Relaxed crystal structures

Li3Pd4Sn11 (Amm2), relaxed in r2SCAN:
{"group": "Amm2", "cell": {"a": 8.426, "b": 9.548, "c": 9.371}, "sites": [["Li", "2a", 0, 0, 0], ["Li", "4e", 0.5, 0.2465, 0.4241], ["Pd", "8f", 0.1825, 0.2449, 0.4289], ["Sn", "2a", 0, 0, 0.3317], ["Sn", "4c", 0.3176, 0, 0.8458], ["Sn", "4c", 0.3203, 0, 0.5269], ["Sn", "4d", 0, 0.1663, 0.6824], ["Sn", "8f", 0.3172, 0.1541, 0.1748]]}

Cs3LiSn4 (P-4m2), relaxed in r2SCAN:
{"group": "P-4m2", "cell": {"a": 7.298, "c": 6.876}, "sites": [["Li", "1d", 0, 0, 0.5], ["Cs", "1b", 0.5, 0.5, 0], ["Cs", "2g", 0, 0.5, 0.3509], ["Sn", "4j", 0.2088, 0, 0.1444]]}

Cs3LiSn4 (Cmcm), relaxed in r2SCAN:
{"group": "Cmcm", "cell": {"a": 7.346, "b": 13.402, "c": 14.239}, "sites": [["Li", "4c", 0, 0.6238, 0.25], ["Cs", "4c", 0, -0.0042, 0.25], ["Cs", "8f", 0, 0.1793, -0.0102], ["Sn", "8g", 0.1969, 0.2662, 0.25], ["Sn", "8f", 0, 0.4233, 0.1443]]}

Rb3LiSn4 (P21), relaxed in r2SCAN:
{"group": "P2_1", "cell": {"a": 9.247, "b": 8.134, "c": 8.939, "beta": 92.22}, "sites": [["Rb", "2a", 0.0124, 0.2405, 0.3719], ["Rb", "2a", 0.4688, 0.2581, 0.3881], ["Rb", "2a", 0.6321, 0.245, 0.9352], ["Li", "2a", 0.0186, 0.0042, 0.9804], ["Sn", "2a", 0.2333, 0.2714, 0.0218], ["Sn", "2a", 1.0002, 0.274, 0.7749], ["Sn", "2a", 0.2614, 0.068, 0.7505], ["Sn", "2a", 0.2817, 0.4277, 0.7331]]}

Cs3LiSn4 (P21), relaxed in r2SCAN:
{"group": "P2_1", "cell": {"a": 9.614, "b": 8.334, "c": 9.289, "beta": 90.27}, "sites": [["Cs", "2a", 0.0077, 0.2405, 0.3763], ["Cs", "2a", 0.4591, 0.2577, 0.3778], ["Cs", "2a", 0.6319, 0.2448, 0.9325], ["Li", "2a", 0.0198, 0.005, 0.9799], ["Sn", "2a", 0.2255, 0.2724, 0.0179], ["Sn", "2a", 0.0078, 0.2748, 0.7838], ["Sn", "2a", 0.2585, 0.0713, 0.7574], ["Sn", "2a", 0.2809, 0.4207, 0.738]]}

Cs3LiSn4 (Cmcm), relaxed in r2SCAN:
{"group": "Cmcm", "cell": {"a": 14.85, "b": 9.672, "c": 10.707}, "sites": [["Li", "4a", 0, 0, 0], ["Cs", "4c", 0, 0.6457, 0.25], ["Cs", "8d", 0.25, 0.25, 0], ["Sn", "8g", 0.1001, 0.0385, 0.25], ["Sn", "8f", 0, 0.2615, 0.1161]]}

Cs3LiSn4 (P-1), relaxed in r2SCAN:
{"group": "P-1", "cell": {"a": 10.157, "b": 9.276, "c": 13.078, "alpha": 129.62, "beta": 118.38, "gamma": 49.67}, "sites": [["Li", "2i", 0.8651, 1.0285, 0.4086], ["Cs", "2i", 0.952, 0.3626, 0.1863], ["Cs", "2i", 0.6294, 0.6398, 0.4867], ["Cs", "2i", 0.4629, 0.1967, -0.0417], ["Sn", "2i", 0.1979, 0.6538, 0.2875], ["Sn", "2i", 0.117, 0.1176, 0.443], ["Sn", "2i", 0.2811, 0.8069, 0.1995], ["Sn", "2i", 0.9144, 0.9536, 0.1811]]}
